Relaxed surfaces of LiZr2N3 (C2/m)

Miller indices refer to the conventional cell with roughly a = 5.5 Å, b = 9.6 Å, c = 5.5 Å, beta = 109.5°. A slab's termination, or an adsorbate's site, needn't be the most stable one. Unless it was free, the lattice is the bulk crystal's, which may come from another functional.

A (10-1) slab (10 Li, 30 N and 20 Zr atoms), relaxed in r2SCAN:
60
Lattice="6.405 0 0 0 9.6645 0 0 0 24.3036" pbc="T T F"
N 1.682 3.332 7.538
N 1.682 6.333 7.538
Zr 3.149 1.616 7.628
Zr 3.149 8.048 7.628
N 1.741 0 7.727
N 4.612 0 7.654
Li 0.056 1.617 7.682
N 4.764 3.295 7.712
Zr 0.127 4.832 7.731
N 4.764 6.369 7.712
Li 0.056 8.047 7.682
Zr 3.195 4.832 7.757
Zr 4.85 0 9.736
N 3.274 1.563 9.715
N 3.274 8.101 9.715
N 6.364 4.832 9.812
Zr 1.613 0 9.859
Li 1.663 3.232 9.869
Zr 4.853 3.163 9.856
N 3.345 4.832 9.907
Li 1.663 6.433 9.869
Zr 4.853 6.502 9.856
N 6.378 1.533 9.967
N 6.378 8.131 9.967
N 4.917 3.309 12.036
N 4.917 6.355 12.036
N 1.555 0 12.079
N 4.967 0 12.224
Li 3.261 1.527 12.152
Zr 0.059 1.605 12.152
Zr 0.059 4.832 12.152
Zr 3.261 4.832 12.152
Zr 0.059 8.059 12.152
Li 3.261 8.137 12.152
N 1.605 3.309 12.268
N 1.605 6.355 12.268
N 0.144 1.533 14.337
N 0.144 8.131 14.337
Zr 4.909 0 14.444
Zr 1.669 3.163 14.448
Li 4.86 3.232 14.435
N 3.177 4.832 14.397
Li 4.86 6.433 14.435
Zr 1.669 6.502 14.448
N 0.158 4.832 14.492
Zr 1.672 0 14.568
N 3.248 1.563 14.588
N 3.248 8.101 14.588
Zr 3.327 4.832 16.547
N 1.911 0 16.65
N 4.781 0 16.577
Li 0.062 1.617 16.621
N 1.758 3.295 16.592
Zr 6.395 4.832 16.573
N 1.758 6.369 16.592
Li 0.062 8.047 16.621
Zr 3.373 1.616 16.676
Zr 3.373 8.048 16.676
N 4.841 3.332 16.765
N 4.841 6.333 16.765

A (131) slab (10 Li, 30 N and 20 Zr atoms), relaxed in r2SCAN:
60
Lattice="7.1644 0 0 2.8151 8.6603 0 0 0 24.2811" pbc="T T F"
N 5.26 5.475 7.528
N 3.899 8.162 7.531
Zr 4.704 3.367 7.623
Zr 6.178 0.391 7.679
N 4.043 0.991 7.659
Li 1.801 1.806 7.703
N 6.697 2.463 7.749
N 2.701 4.048 7.714
Li 7.441 4.703 7.746
Zr 3.181 6.139 7.704
N 8.252 6.944 7.711
Zr 5.941 7.568 7.699
N 4.637 3.175 9.714
N 6.035 0.415 9.763
Zr 3.904 1.1 9.847
Zr 6.805 2.549 9.837
Zr 2.521 3.949 9.817
Li 5.354 5.389 9.849
Zr 8.177 6.824 9.848
N 6.133 7.635 9.796
N 3.071 6.093 9.861
Li 3.849 8.28 9.914
N 1.813 1.907 9.968
N 7.544 4.641 9.973
N 8.182 6.754 12.029
Li 6.106 0.322 12.061
N 3.807 1.006 12.106
Zr 1.771 1.797 12.141
N 2.416 4.038 12.088
Zr 7.482 4.678 12.145
Zr 3.178 6.127 12.141
Zr 6.04 7.575 12.136
N 6.9 2.587 12.175
Li 4.6 3.271 12.22
N 3.941 8.215 12.193
N 5.34 5.5 12.252
N 1.728 1.686 14.313
N 5.977 7.612 14.308
Zr 3.901 1.044 14.444
Zr 6.802 2.493 14.434
Li 2.508 3.973 14.367
Zr 5.344 5.429 14.433
N 3.285 6.16 14.42
Li 8.167 6.864 14.432
N 4.671 3.178 14.518
N 7.389 4.618 14.485
Zr 3.835 8.304 14.464
N 6.069 0.418 14.567
N 4.009 1.13 16.532
Li 6.08 7.55 16.535
Li 1.741 1.787 16.578
N 6.663 2.602 16.622
Zr 4.528 3.202 16.602
Zr 7.58 4.685 16.582
N 5.269 5.31 16.571
Zr 3.176 6.114 16.577
N 3.656 8.206 16.568
Zr 6.003 0.226 16.658
N 2.457 4.092 16.75
N 8.261 6.778 16.753
